Relaxed point defects in HfO2 (Pnma)

Each is one defect in a periodic cell, named by the atoms that it adds and removes. Nearby atoms may have rearranged, and its site needn't be the most stable one. Unless it was free, the lattice is the bulk crystal's, which may come from another functional.

W in place of one Hf atom (Hf31O64W, charge -2, atomic moments summing to 1.9 μB), loosely relaxed in HSE06:
96
Lattice="5.541 -6.6335 6.4679 -5.541 -6.6335 6.4679 5.541 -6.6335 -6.4679" pbc="T T T"
O 5.545 -7.388 -4.141
Hf 4.155 -9.118 -3.886
Hf 4.161 -5.751 -3.933
O 7.48 -9.114 -3.719
O 3.53 -7.448 -2.703
O 5.423 -9.12 -2.193
O 2.695 -9.105 -0.986
O 2.669 -5.829 -0.981
Hf 4.156 -7.455 -0.676
O 0.64 -0.994 -0.744
Hf 4.136 -10.777 -0.623
O 0.751 -10.682 -0.578
O 6.314 -10.791 -0.504
O 0.79 -7.492 -0.473
O 0.775 -4.184 -0.53
O 10.36 -12.478 0.487
O 4.769 -12.439 0.476
O 4.854 -9.086 0.481
O 4.802 -5.79 0.499
Hf 1.453 -2.538 0.641
Hf 6.901 -12.44 0.73
Hf 1.373 -9.226 0.686
Hf 6.948 -9.119 0.655
Hf 1.38 -5.843 0.695
W 1.318 -13.155 0.824
O 8.446 -10.825 1.02
O 8.411 -14.096 1.052
O 3.053 -10.564 1.14
O 2.925 -7.466 1.064
O 2.937 -4.172 1.054
O 3.139 -14.2 1.163
O 5.714 -14.079 2.174
O 5.676 -10.877 2.152
O 0.088 -7.431 2.222
O 5.635 -7.437 2.212
O 0.019 -10.656 2.283
O 0.074 -4.189 2.264
Hf 4.127 -15.726 2.493
Hf 4.094 -12.448 2.485
Hf 4.097 -9.144 2.487
Hf -1.393 -5.796 2.545
Hf 4.142 -5.783 2.533
Hf -1.402 -9.095 2.553
O 1.954 -12.446 2.728
O 7.516 -9.13 2.703
O 1.995 -5.797 2.746
O 7.569 -15.757 2.757
O 7.562 -12.443 2.755
O 1.952 -9.096 2.778
O 3.52 -14.09 3.727
O 3.492 -10.81 3.719
O 3.553 -7.466 3.735
O -2.043 -7.444 3.716
O -2.048 -10.75 3.761
O -2.024 -4.179 3.801
Hf 1.394 -14.091 3.947
Hf 6.931 -14.093 3.925
Hf 1.364 -10.775 3.893
Hf 6.882 -10.8 3.885
Hf 1.381 -7.442 3.935
Hf 1.386 -4.138 3.939
O 5.412 -15.662 4.208
O 5.405 -12.476 4.24
O 5.38 -9.297 4.163
O -0.144 -12.361 4.284
O -0.158 -9.046 4.303
O -0.125 -5.855 4.273
O 2.645 -15.745 5.437
O 2.68 -12.453 5.452
O -2.802 -9.108 5.493
O 2.687 -9.117 5.474
O 2.661 -5.817 5.451
O -2.922 -5.934 5.599
Hf 4.211 -17.449 5.78
Hf 4.184 -14.1 5.753
Hf -1.349 -10.779 5.765
Hf 4.175 -10.772 5.751
Hf -1.345 -7.47 5.75
Hf 4.094 -7.478 5.795
O 0.782 -14.068 5.956
O 0.813 -10.77 5.951
O 0.805 -7.457 5.986
O -0.707 -9.149 6.946
O 4.735 -15.75 6.961
O 4.782 -12.438 6.951
O 4.779 -9.127 7.023
Hf 1.403 -12.421 7.147
Hf 1.389 -9.118 7.186
O 2.881 -14.083 7.485
O 2.896 -10.795 7.493
O 0.121 -10.731 8.668
O 1.99 -12.41 9.197
O -2.012 -10.751 10.2
Hf 1.368 -14.077 10.317
Hf 1.357 -10.763 10.403
O -0.127 -12.355 10.686

V in place of one Hf atom (Hf31O64V, charge +1), loosely relaxed in HSE06:
96
Lattice="5.541 -6.6335 6.4679 -5.541 -6.6335 6.4679 5.541 -6.6335 -6.4679" pbc="T T T"
O 5.589 -7.596 -4.177
Hf 4.141 -9.119 -3.926
Hf 4.213 -5.805 -3.901
O 7.579 -9.1 -3.78
O 3.538 -7.472 -2.686
O 5.424 -9.215 -2.189
O 2.651 -9.168 -0.989
O 2.64 -5.802 -1.016
Hf 4.214 -10.791 -0.742
Hf 4.116 -7.477 -0.647
O 0.82 -10.877 -0.459
O 6.371 -10.79 -0.492
O 0.768 -7.467 -0.501
O 0.769 -4.14 -0.5
O 4.821 -12.437 0.466
O 4.714 -9.178 0.528
O 4.766 -5.804 0.498
V 1.521 -12.436 0.587
Hf 6.975 -12.438 0.706
Hf 1.353 -9.138 0.687
Hf 6.92 -9.125 0.689
Hf 1.359 -5.805 0.695
Hf 1.354 -2.467 0.687
O 2.809 -13.867 0.929
O 2.807 -11.009 0.928
O 8.486 -14.091 1.047
O 8.484 -10.782 1.046
O 2.862 -7.433 1.031
O 2.863 -4.172 1.032
O 5.652 -14.108 2.23
O 5.653 -10.765 2.23
O 5.64 -7.479 2.215
O 0.114 -7.449 2.195
O 0.113 -4.159 2.194
O 0.049 -10.644 2.289
Hf 4.114 -12.438 2.476
Hf -1.4 -9.12 2.542
Hf -1.4 -5.805 2.515
Hf 4.131 -5.805 2.543
Hf 4.195 -15.782 2.602
O 1.875 -12.438 2.567
Hf 4.196 -9.091 2.603
O 7.529 -15.752 2.743
O 7.571 -12.437 2.744
O 2.04 -9.142 2.687
O 7.53 -9.123 2.745
O 1.987 -5.803 2.763
O 3.514 -14.065 3.689
O 3.515 -10.81 3.689
O -2.014 -7.437 3.719
O 3.532 -7.45 3.749
O -2.014 -4.171 3.718
O -2.001 -10.769 3.78
Hf 1.361 -14.105 3.911
Hf 6.934 -14.078 3.927
Hf 1.361 -10.77 3.91
Hf 6.935 -10.798 3.928
Hf 1.391 -7.482 3.899
Hf 1.39 -4.126 3.899
O -0.066 -12.437 4.233
O 5.419 -12.437 4.236
O 5.424 -15.798 4.311
O 5.424 -9.076 4.313
O -0.116 -9.029 4.278
O -0.133 -5.803 4.275
O 2.662 -15.736 5.432
O 2.596 -12.439 5.398
O 2.663 -9.137 5.432
O -2.927 -5.804 5.408
O -2.89 -9.073 5.478
O 2.786 -5.804 5.541
Hf -1.327 -7.45 5.727
Hf 4.2 -17.434 5.793
Hf 4.15 -14.099 5.754
Hf -1.423 -10.764 5.82
Hf 4.151 -10.775 5.753
Hf 4.2 -7.441 5.793
O 0.724 -14.129 5.97
O 0.726 -10.747 5.971
O -4.72 -7.363 6.009
O 0.83 -7.45 5.974
O 4.783 -15.756 6.94
O 4.74 -12.437 6.936
O 4.784 -9.118 6.941
O -0.825 -9.064 6.995
O 4.983 -19.07 7.059
Hf 1.361 -12.439 7.123
Hf 1.38 -9.113 7.155
O 2.872 -14.101 7.466
O 2.872 -10.774 7.466
O 0.097 -10.763 8.683
O 1.981 -12.437 9.172
O -2.008 -10.791 10.216
Hf 1.4 -14.083 10.384
Hf 1.399 -10.792 10.384
O -0.118 -12.438 10.718

V in place of one Hf atom (Hf31O64V, atomic moments summing to 1 μB), loosely relaxed in HSE06:
96
Lattice="5.541 -6.6335 6.4679 -5.541 -6.6335 6.4679 5.541 -6.6335 -6.4679" pbc="T T T"
O 5.564 -7.598 -4.16
Hf 4.14 -9.128 -3.914
Hf 4.2 -5.816 -3.919
O 7.542 -9.113 -3.746
O 3.521 -7.472 -2.684
O 5.398 -9.222 -2.171
O 2.655 -9.16 -0.982
O 2.655 -5.787 -0.996
Hf 4.207 -10.776 -0.724
Hf 4.124 -7.473 -0.654
O 0.791 -10.824 -0.476
O 6.359 -10.788 -0.483
O 0.779 -7.458 -0.494
O 0.778 -4.134 -0.488
V 1.525 -12.364 0.514
O 4.807 -12.435 0.46
O 4.745 -9.15 0.525
O 4.775 -5.806 0.505
Hf 6.947 -12.436 0.717
Hf 1.357 -9.125 0.698
Hf 6.925 -9.122 0.687
Hf 1.365 -5.788 0.702
Hf 1.374 -2.433 0.685
O 8.466 -14.089 1.047
O 2.896 -14.006 0.987
O 2.866 -10.932 0.981
O 8.461 -10.773 1.045
O 2.871 -7.445 1.036
O 2.889 -4.142 1.045
O 5.651 -14.087 2.211
O 5.655 -10.782 2.219
O 5.643 -7.477 2.226
O 0.123 -7.448 2.204
O 0.103 -4.178 2.214
O 0.06 -10.651 2.273
Hf 4.081 -12.446 2.465
Hf -1.394 -9.124 2.55
Hf -1.395 -5.807 2.526
Hf 4.158 -15.761 2.558
O 1.886 -12.449 2.608
Hf 4.182 -9.109 2.585
Hf 4.145 -5.799 2.551
O 7.525 -15.751 2.737
O 7.566 -12.437 2.746
O 2.032 -9.128 2.712
O 7.531 -9.123 2.743
O 2.002 -5.803 2.763
O 3.512 -14.074 3.698
O 3.517 -10.808 3.7
O -2.009 -7.444 3.724
O -2.028 -4.173 3.729
O -2 -10.774 3.766
O 3.55 -7.453 3.757
Hf 1.364 -14.092 3.902
Hf 6.916 -14.078 3.92
Hf 1.372 -10.786 3.898
Hf 6.933 -10.795 3.93
Hf 1.399 -7.477 3.92
Hf 1.388 -4.137 3.919
O -0.09 -12.435 4.233
O 5.412 -12.439 4.244
O 5.418 -15.749 4.276
O 5.426 -9.122 4.288
O -0.115 -9.045 4.28
O -0.123 -5.805 4.272
O 2.664 -15.742 5.445
O 2.628 -12.441 5.416
O 2.669 -9.13 5.439
O -2.905 -5.819 5.421
O -2.879 -9.095 5.463
O 2.742 -5.8 5.517
Hf 4.175 -17.425 5.808
Hf 4.155 -14.095 5.751
Hf -1.405 -10.772 5.807
Hf 4.164 -10.774 5.756
Hf -1.336 -7.47 5.756
Hf 4.199 -7.435 5.817
O 0.737 -14.114 5.961
O 0.751 -10.77 5.957
O 0.822 -7.453 5.981
O -4.732 -7.403 5.99
O 4.777 -15.742 6.949
O 4.753 -12.438 6.944
O 4.918 -19.067 7.034
O -0.772 -9.103 6.976
O 4.781 -9.121 6.955
Hf 1.379 -12.439 7.127
Hf 1.39 -9.125 7.144
O 2.871 -14.092 7.472
O 2.878 -10.779 7.473
O 0.098 -10.765 8.689
O 1.982 -12.439 9.183
O -2.001 -10.778 10.219
Hf 1.401 -14.089 10.392
Hf 1.384 -10.782 10.379
O -0.109 -12.429 10.721

V in place of one Hf atom (Hf31O64V, charge -1, atomic moments summing to 1.9 μB), loosely relaxed in HSE06:
96
Lattice="5.541 -6.6335 6.4679 -5.541 -6.6335 6.4679 5.541 -6.6335 -6.4679" pbc="T T T"
O 5.568 -7.585 -4.171
Hf 4.143 -9.123 -3.916
Hf 4.189 -5.804 -3.937
O 7.53 -9.122 -3.732
O 3.518 -7.465 -2.704
O 5.398 -9.202 -2.171
O 2.667 -9.136 -1.01
O 2.656 -5.803 -0.99
Hf 4.194 -10.768 -0.713
Hf 4.141 -7.468 -0.675
O 0.792 -10.796 -0.51
O 6.344 -10.79 -0.486
O 0.779 -7.466 -0.492
O 0.779 -4.141 -0.492
V 1.551 -12.436 0.5
O 4.789 -12.437 0.474
O 10.366 -12.437 0.549
O 4.791 -9.118 0.498
O 4.773 -5.804 0.502
Hf 6.929 -12.437 0.714
Hf 1.379 -9.166 0.681
Hf 6.933 -9.118 0.675
Hf 1.366 -5.803 0.7
Hf 1.379 -2.441 0.681
O 2.935 -14.097 1.027
O 8.437 -14.101 1.036
O 2.934 -10.781 1.026
O 8.437 -10.773 1.037
O 2.891 -7.476 1.037
O 2.892 -4.129 1.037
O 5.65 -14.083 2.207
O 5.65 -10.791 2.207
O 5.646 -7.467 2.22
O 0.109 -7.434 2.218
O 0.107 -4.174 2.219
O 0.027 -10.656 2.296
Hf 4.143 -15.746 2.529
Hf 4.078 -12.438 2.48
Hf 4.144 -9.127 2.531
Hf -1.392 -5.804 2.537
Hf -1.398 -9.117 2.551
Hf 4.153 -5.804 2.552
O 7.525 -15.751 2.732
O 1.908 -12.438 2.671
O 7.556 -12.437 2.742
O 1.99 -9.12 2.735
O 7.525 -9.123 2.733
O 2.008 -5.803 2.747
O 3.513 -14.079 3.708
O 3.514 -10.796 3.707
O 3.549 -7.466 3.743
O -2.02 -7.45 3.719
O -2.021 -4.157 3.719
O -2.022 -10.775 3.763
Hf 1.367 -14.086 3.894
Hf 6.916 -14.086 3.918
Hf 1.367 -10.79 3.892
Hf 6.917 -10.79 3.918
Hf 1.398 -7.466 3.929
Hf 1.398 -4.142 3.93
O -0.117 -12.438 4.243
O 5.406 -12.437 4.249
O 5.416 -15.728 4.252
O 5.417 -9.147 4.253
O -0.141 -9.04 4.296
O -0.115 -5.804 4.266
O 2.666 -15.751 5.445
O 2.656 -12.438 5.438
O 2.667 -9.123 5.444
O -2.829 -5.805 5.42
O -2.875 -9.104 5.457
O 2.697 -5.803 5.478
Hf 4.189 -17.439 5.811
Hf 4.161 -14.1 5.754
Hf -1.399 -10.774 5.793
Hf 4.161 -10.775 5.754
Hf -1.347 -7.473 5.754
Hf 4.188 -7.435 5.812
O 0.762 -14.093 5.95
O 0.762 -10.782 5.949
O 0.804 -7.451 5.982
O -4.75 -7.444 5.96
O 4.776 -15.75 6.954
O 4.762 -12.437 6.95
O -0.748 -9.123 6.964
O 4.775 -9.124 6.955
Hf 1.383 -12.437 7.135
Hf 1.393 -9.124 7.142
O 2.878 -14.096 7.476
O 2.878 -10.779 7.475
O 0.104 -10.775 8.687
O 1.984 -12.437 9.19
O -1.992 -10.775 10.21
Hf 1.388 -14.098 10.388
Hf 1.386 -10.776 10.386
O -0.114 -12.437 10.722

V in place of one Hf atom (Hf31O64V, charge -2, atomic moments summing to 2.7 μB), loosely relaxed in HSE06:
96
Lattice="5.541 -6.6335 6.4679 -5.541 -6.6335 6.4679 5.541 -6.6335 -6.4679" pbc="T T T"
O 5.556 -7.549 -4.171
Hf 4.136 -9.118 -3.921
Hf 4.202 -5.804 -3.926
O 7.517 -9.121 -3.721
O 3.503 -7.468 -2.707
O 5.391 -9.179 -2.169
O 2.667 -9.163 -1.013
O 2.662 -5.804 -0.986
Hf 4.188 -10.769 -0.719
Hf 4.155 -7.464 -0.685
O 0.764 -10.779 -0.503
O 6.32 -10.782 -0.493
O 0.788 -7.474 -0.494
O 0.788 -4.134 -0.494
O 4.772 -12.437 0.468
O 10.15 -12.437 0.511
O 4.81 -9.099 0.489
O 4.769 -5.804 0.506
V 1.69 -12.437 0.552
Hf 6.907 -12.437 0.7
Hf 1.378 -9.183 0.682
Hf 6.935 -9.111 0.683
Hf 1.376 -5.804 0.697
Hf 1.378 -2.423 0.682
O 8.387 -14.162 1.014
O 8.387 -10.712 1.014
O 2.9 -7.497 1.03
O 2.9 -4.111 1.029
O 2.994 -14.164 1.068
O 2.994 -10.71 1.069
O 5.656 -14.067 2.195
O 5.656 -10.807 2.194
O 5.652 -7.452 2.226
O 0.116 -7.437 2.217
O 0.116 -4.17 2.216
O 0.015 -10.691 2.297
Hf 4.132 -15.74 2.511
Hf 4.076 -12.437 2.493
Hf -1.405 -9.122 2.547
Hf 4.132 -9.134 2.511
Hf -1.385 -5.804 2.543
Hf 4.17 -5.804 2.557
O 7.52 -15.763 2.743
O 7.568 -12.437 2.719
O 1.976 -9.12 2.747
O 7.52 -9.112 2.743
O 2.023 -5.804 2.724
O 1.945 -12.437 2.795
O 3.531 -14.089 3.72
O 3.531 -10.786 3.72
O -2.001 -7.468 3.701
O 3.55 -7.471 3.74
O -2 -4.139 3.701
O -2.038 -10.773 3.761
Hf 1.378 -14.09 3.909
Hf 6.908 -14.093 3.905
Hf 1.378 -10.785 3.909
Hf 6.908 -10.782 3.905
Hf 1.403 -7.453 3.934
Hf 1.403 -4.155 3.934
O 5.42 -15.714 4.238
O 5.418 -12.437 4.247
O 5.42 -9.161 4.238
O -0.099 -5.804 4.249
O -0.141 -12.437 4.278
O -0.15 -9.061 4.299
O -2.796 -5.803 5.313
O 2.648 -15.734 5.431
O 2.648 -9.14 5.431
O 2.601 -5.804 5.411
O 2.688 -12.438 5.472
O -2.874 -9.078 5.455
Hf -1.353 -7.472 5.749
Hf 4.176 -17.433 5.81
Hf 4.168 -14.099 5.756
Hf -1.385 -10.778 5.782
Hf 4.168 -10.775 5.755
Hf 4.176 -7.442 5.81
O 0.773 -14.077 5.955
O 0.773 -10.798 5.955
O -4.777 -7.461 5.964
O 0.779 -7.459 5.975
O 4.767 -15.748 6.957
O 4.78 -12.437 6.956
O -0.731 -9.142 6.957
O 4.768 -9.126 6.957
Hf 1.386 -12.437 7.155
Hf 1.395 -9.13 7.15
O 2.886 -14.1 7.48
O 2.885 -10.775 7.479
O 0.111 -10.789 8.693
O 1.998 -12.437 9.188
O -1.99 -10.77 10.207
Hf 1.399 -14.085 10.417
Hf 1.399 -10.79 10.417
O -0.112 -12.437 10.728

V in place of one Hf atom (Hf31O64V, charge -3, atomic moments summing to 2 μB), loosely relaxed in HSE06:
96
Lattice="5.541 -6.6335 6.4679 -5.541 -6.6335 6.4679 5.541 -6.6335 -6.4679" pbc="T T T"
O 5.562 -7.552 -4.172
Hf 4.134 -9.122 -3.928
Hf 4.194 -5.804 -3.931
O 7.519 -9.121 -3.725
O 3.501 -7.47 -2.709
O 5.382 -9.179 -2.168
O 2.663 -9.16 -1.013
O 2.66 -5.803 -0.987
Hf 4.19 -10.766 -0.726
Hf 4.158 -7.463 -0.692
O 0.766 -10.777 -0.502
O 6.323 -10.781 -0.493
O 0.79 -7.472 -0.501
O 0.791 -4.135 -0.5
O 4.772 -12.437 0.468
O 10.157 -12.437 0.514
O 4.812 -9.099 0.492
O 4.776 -5.804 0.509
V 1.689 -12.438 0.558
Hf 6.907 -12.438 0.703
Hf 1.381 -9.175 0.685
Hf 6.939 -9.108 0.685
Hf 1.379 -5.804 0.701
Hf 1.38 -2.431 0.686
O 8.4 -14.161 1.019
O 8.401 -10.712 1.021
O 2.912 -7.492 1.032
O 2.912 -4.114 1.031
O 2.997 -14.161 1.066
O 2.997 -10.714 1.065
O 5.655 -14.069 2.198
O 5.656 -10.804 2.197
O 5.652 -7.454 2.23
O 0.122 -7.436 2.217
O 0.122 -4.17 2.217
O 0.02 -10.689 2.296
Hf 4.134 -15.745 2.51
Hf 4.073 -12.438 2.487
Hf -1.409 -9.118 2.538
Hf 4.134 -9.128 2.511
Hf -1.389 -5.804 2.529
Hf 4.169 -5.804 2.555
O 7.519 -15.763 2.74
O 7.565 -12.437 2.717
O 1.978 -9.12 2.743
O 7.518 -9.112 2.741
O 2.022 -5.803 2.724
O 1.941 -12.438 2.792
O 3.524 -14.089 3.719
O 3.523 -10.786 3.718
O -2.003 -7.466 3.702
O 3.543 -7.469 3.745
O -2.003 -4.141 3.702
O -2.04 -10.77 3.759
Hf 1.372 -14.092 3.91
Hf 6.905 -14.094 3.905
Hf 1.371 -10.783 3.909
Hf 6.904 -10.782 3.906
Hf 1.397 -7.454 3.933
Hf 1.398 -4.154 3.935
O 5.408 -15.717 4.246
O 5.406 -9.159 4.247
O -0.151 -12.438 4.279
O 5.403 -12.437 4.253
O -0.159 -9.062 4.299
O -0.108 -5.803 4.25
O -2.806 -5.805 5.306
O 2.649 -15.733 5.438
O 2.649 -9.144 5.438
O 2.604 -5.801 5.422
O 2.682 -12.438 5.47
O -2.877 -9.079 5.456
Hf 4.171 -14.098 5.746
Hf 4.172 -10.777 5.745
Hf -1.351 -7.475 5.742
Hf 4.176 -17.43 5.803
Hf -1.383 -10.78 5.776
Hf 4.176 -7.445 5.804
O 0.774 -14.078 5.952
O 0.774 -10.796 5.952
O -4.776 -7.464 5.965
O 0.783 -7.46 5.973
O 4.775 -15.748 6.959
O 4.786 -12.437 6.954
O -0.728 -9.142 6.959
O 4.774 -9.127 6.959
Hf 1.394 -12.438 7.156
Hf 1.399 -9.132 7.153
O 2.904 -14.096 7.487
O 2.902 -10.78 7.485
O 0.112 -10.788 8.696
O 1.993 -12.438 9.188
O -1.996 -10.772 10.211
Hf 1.397 -14.086 10.42
Hf 1.396 -10.79 10.419
O -0.122 -12.437 10.736

As in place of one Hf atom (AsHf31O64, charge +1), loosely relaxed in r2SCAN:
96
Lattice="5.541 -6.6335 6.4679 -5.541 -6.6335 6.4679 5.541 -6.6335 -6.4679" pbc="T T T"
O 5.577 -7.603 -4.158
Hf 4.126 -9.122 -3.94
Hf 4.248 -5.805 -3.876
O 7.591 -9.094 -3.768
O 3.541 -7.484 -2.677
O 5.408 -9.233 -2.177
O 2.61 -9.219 -0.994
O 2.639 -5.804 -1.02
Hf 4.295 -10.767 -0.786
Hf 4.123 -7.478 -0.643
O 6.38 -10.761 -0.495
O 0.777 -7.471 -0.496
O 0.776 -4.138 -0.496
O 0.827 -10.995 -0.301
O 4.886 -12.437 0.442
As 1.839 -12.438 0.495
O 4.716 -9.165 0.529
O 4.752 -5.804 0.507
O 10.093 -12.437 0.573
Hf 6.987 -12.437 0.682
Hf 1.343 -9.128 0.721
Hf 6.917 -9.106 0.706
Hf 1.355 -5.804 0.703
Hf 1.342 -2.48 0.72
O 8.4 -14.234 1.02
O 2.951 -13.874 0.952
O 2.95 -11.001 0.952
O 8.4 -10.641 1.019
O 2.866 -7.456 1.031
O 2.866 -4.152 1.031
O 5.672 -14.123 2.242
O 5.671 -10.752 2.243
O 0.15 -7.456 2.173
O 5.659 -7.47 2.218
O 0.15 -4.153 2.173
O 0.036 -10.638 2.309
O 1.88 -12.438 2.546
Hf 4.188 -12.438 2.476
Hf -1.415 -9.119 2.528
Hf -1.404 -5.805 2.496
Hf 4.2 -15.779 2.606
Hf 4.2 -9.096 2.606
Hf 4.15 -5.805 2.555
O 7.61 -12.437 2.71
O 2.05 -9.149 2.7
O 2.009 -5.804 2.745
O 7.521 -15.774 2.777
O 7.521 -9.102 2.776
O 3.544 -14.053 3.687
O 3.544 -10.823 3.688
O -1.996 -7.437 3.694
O -1.995 -4.171 3.693
O -2 -10.758 3.791
O 3.553 -7.451 3.753
Hf 1.38 -14.11 3.937
Hf 6.961 -14.08 3.94
Hf 1.379 -10.766 3.937
Hf 6.961 -10.796 3.94
Hf 1.426 -7.468 3.914
Hf 1.426 -4.141 3.913
O 5.459 -12.438 4.234
O 5.439 -15.845 4.35
O -0.043 -12.438 4.251
O -0.133 -9.01 4.291
O 5.439 -9.03 4.349
O -0.125 -5.805 4.264
O 2.632 -15.684 5.391
O 2.594 -12.438 5.391
O 2.633 -9.191 5.392
O -2.848 -5.803 5.358
O 2.641 -5.804 5.426
O -2.931 -9.023 5.474
Hf 4.155 -14.102 5.747
Hf 4.155 -10.774 5.747
Hf -1.246 -7.475 5.682
Hf 4.172 -17.448 5.824
Hf -1.418 -10.765 5.825
Hf 4.172 -7.428 5.825
O 0.716 -14.111 5.978
O 0.717 -10.764 5.979
O 0.839 -7.481 5.974
O -4.714 -7.246 6.167
O 4.789 -15.765 6.925
O 4.743 -12.438 6.925
O 4.789 -9.111 6.925
O -0.825 -9.077 6.997
Hf 1.355 -12.438 7.136
Hf 1.377 -9.136 7.174
O 2.888 -14.096 7.475
O 2.888 -10.78 7.475
O 0.117 -10.771 8.686
O 1.984 -12.438 9.186
O -1.988 -10.791 10.221
Hf 1.414 -14.084 10.416
Hf 1.415 -10.793 10.415
O -0.1 -12.438 10.748

As in place of one Hf atom (AsHf31O64, charge -1), loosely relaxed in r2SCAN:
96
Lattice="5.541 -6.6335 6.4679 -5.541 -6.6335 6.4679 5.541 -6.6335 -6.4679" pbc="T T T"
O 5.597 -7.54 -4.192
Hf 4.175 -5.805 -3.952
Hf 4.156 -9.127 -3.923
O 7.517 -9.15 -3.69
O 3.522 -7.464 -2.738
O 5.377 -9.162 -2.147
O 2.651 -9.114 -1.022
O 2.662 -5.804 -1.009
Hf 4.186 -10.725 -0.673
Hf 4.192 -7.449 -0.726
O 0.784 -10.809 -0.52
O 6.308 -10.795 -0.466
O 0.79 -7.466 -0.482
O 0.79 -4.142 -0.482
As 1.335 -12.435 0.366
O 4.703 -12.438 0.492
O 10.265 -12.437 0.451
O 4.839 -9.065 0.472
O 4.787 -5.805 0.481
Hf 6.878 -12.437 0.737
Hf 1.402 -9.135 0.723
Hf 6.946 -9.118 0.69
Hf 1.395 -5.804 0.696
Hf 1.403 -2.472 0.723
O 8.426 -14.085 1.024
O 8.425 -10.788 1.024
O 2.917 -7.478 1.034
O 2.918 -4.13 1.034
O 3.017 -14.298 1.095
O 3.014 -10.579 1.094
O 5.671 -14.079 2.2
O 5.67 -10.794 2.2
O 0.119 -7.471 2.229
O 5.682 -7.446 2.188
O 0.119 -4.139 2.23
O 0.056 -10.701 2.275
Hf 4.133 -15.75 2.491
Hf 4.079 -12.438 2.548
Hf -1.386 -9.114 2.544
Hf 4.134 -9.126 2.493
Hf 4.158 -5.805 2.524
Hf -1.368 -5.804 2.551
O 7.542 -15.751 2.733
O 7.542 -9.125 2.734
O 2.004 -5.804 2.731
O 7.549 -12.437 2.753
O 1.977 -9.093 2.778
O 2.021 -12.439 2.918
O 3.558 -14.13 3.746
O -2.018 -10.778 3.73
O 3.558 -10.746 3.746
O 3.558 -7.457 3.717
O -2.006 -7.447 3.747
O -2.006 -4.161 3.746
Hf 1.397 -14.1 3.901
Hf 6.935 -14.1 3.931
Hf 1.397 -10.776 3.899
Hf 6.935 -10.776 3.932
Hf 1.404 -7.444 3.96
Hf 1.404 -4.166 3.961
O 5.446 -15.767 4.248
O 5.445 -9.108 4.249
O -0.175 -12.438 4.285
O 5.407 -12.438 4.269
O -0.164 -9.08 4.32
O -0.103 -5.805 4.26
O 2.658 -15.795 5.445
O -2.889 -9.128 5.446
O 2.659 -9.08 5.445
O -2.926 -5.802 5.422
O 2.603 -5.803 5.415
O 2.756 -12.439 5.527
Hf -1.348 -10.794 5.742
Hf 4.147 -17.409 5.766
Hf 4.188 -14.091 5.778
Hf 4.188 -10.784 5.778
Hf -1.353 -7.518 5.795
Hf 4.149 -7.466 5.766
O 0.826 -14.072 5.947
O 0.827 -10.804 5.946
O -4.756 -7.433 5.948
O 0.769 -7.447 6.002
O 4.788 -15.77 6.948
O -0.7 -9.178 6.94
O 4.789 -9.105 6.948
O 4.808 -12.438 6.989
Hf 1.402 -12.438 7.157
Hf 1.406 -9.124 7.157
O 2.921 -14.131 7.507
O 2.922 -10.745 7.507
O 0.141 -10.797 8.656
O 2.022 -12.438 9.184
O -1.982 -10.785 10.184
Hf 1.399 -14.102 10.359
Hf 1.4 -10.774 10.358
O -0.102 -12.439 10.703

As in place of one Hf atom (AsHf31O64, atomic moments summing to 0.9 μB), loosely relaxed in r2SCAN:
96
Lattice="5.541 -6.6335 6.4679 -5.541 -6.6335 6.4679 5.541 -6.6335 -6.4679" pbc="T T T"
O 5.594 -7.565 -4.189
Hf 4.162 -9.127 -3.921
Hf 4.181 -5.804 -3.935
O 7.522 -9.148 -3.688
O 3.532 -7.463 -2.725
O 5.386 -9.182 -2.149
O 2.642 -9.105 -1.021
O 2.655 -5.804 -1.006
Hf 4.201 -10.721 -0.671
Hf 4.178 -7.452 -0.711
O 0.805 -10.843 -0.49
O 6.334 -10.798 -0.462
O 0.784 -7.462 -0.477
O 0.784 -4.147 -0.476
As 1.287 -12.437 0.311
O 4.725 -12.438 0.484
O 10.377 -12.438 0.485
O 4.835 -9.075 0.476
O 4.782 -5.804 0.483
Hf 6.907 -12.438 0.744
Hf 1.405 -9.126 0.737
Hf 6.948 -9.115 0.688
Hf 1.377 -5.805 0.701
Hf 1.405 -2.482 0.737
O 8.459 -14.061 1.038
O 8.459 -10.814 1.038
O 2.912 -7.478 1.042
O 2.912 -4.13 1.042
O 3.011 -14.289 1.08
O 3.01 -10.587 1.08
O 5.668 -14.083 2.211
O 5.668 -10.792 2.211
O 0.112 -7.462 2.222
O 5.674 -7.457 2.187
O 0.112 -4.146 2.222
O 0.053 -10.676 2.279
Hf 4.131 -15.744 2.5
Hf 4.096 -12.438 2.517
Hf -1.379 -9.114 2.546
Hf 4.131 -9.131 2.5
Hf -1.379 -5.805 2.548
Hf 4.15 -5.805 2.526
O 7.545 -15.744 2.73
O 7.545 -9.132 2.731
O 1.997 -5.804 2.741
O 1.984 -12.438 2.759
O 7.553 -12.437 2.766
O 1.981 -9.094 2.779
O 3.542 -14.109 3.733
O -2.009 -10.779 3.743
O 3.543 -10.768 3.733
O 3.552 -7.455 3.717
O -2.019 -7.433 3.76
O -2.019 -4.176 3.759
Hf 1.387 -14.095 3.893
Hf 6.94 -14.095 3.945
Hf 1.387 -10.78 3.892
Hf 6.941 -10.781 3.945
Hf 1.395 -7.451 3.95
Hf 1.395 -4.157 3.951
O 5.437 -15.784 4.273
O -0.136 -12.438 4.262
O 5.408 -12.438 4.269
O -0.155 -9.06 4.319
O 5.437 -9.091 4.273
O -0.107 -5.804 4.269
O -2.898 -9.137 5.447
O 2.671 -9.083 5.449
O 2.671 -15.794 5.45
O 2.704 -12.439 5.465
O -2.945 -5.804 5.495
O 2.673 -5.804 5.456
Hf 4.141 -17.394 5.758
Hf 4.184 -14.094 5.767
Hf -1.363 -10.79 5.757
Hf 4.184 -10.782 5.766
Hf -1.339 -7.521 5.797
Hf 4.141 -7.481 5.757
O 0.811 -14.083 5.942
O 0.812 -10.793 5.942
O -4.735 -7.398 5.978
O 0.793 -7.443 6.005
O 4.793 -15.769 6.944
O -0.704 -9.167 6.944
O 4.793 -9.107 6.944
O 4.78 -12.438 6.974
Hf 1.395 -12.438 7.141
Hf 1.408 -9.126 7.156
O 2.91 -14.118 7.496
O 2.91 -10.758 7.495
O 0.133 -10.785 8.655
O 2.006 -12.438 9.185
O -1.989 -10.787 10.185
Hf 1.393 -14.113 10.337
Hf 1.393 -10.763 10.337
O -0.101 -12.439 10.715
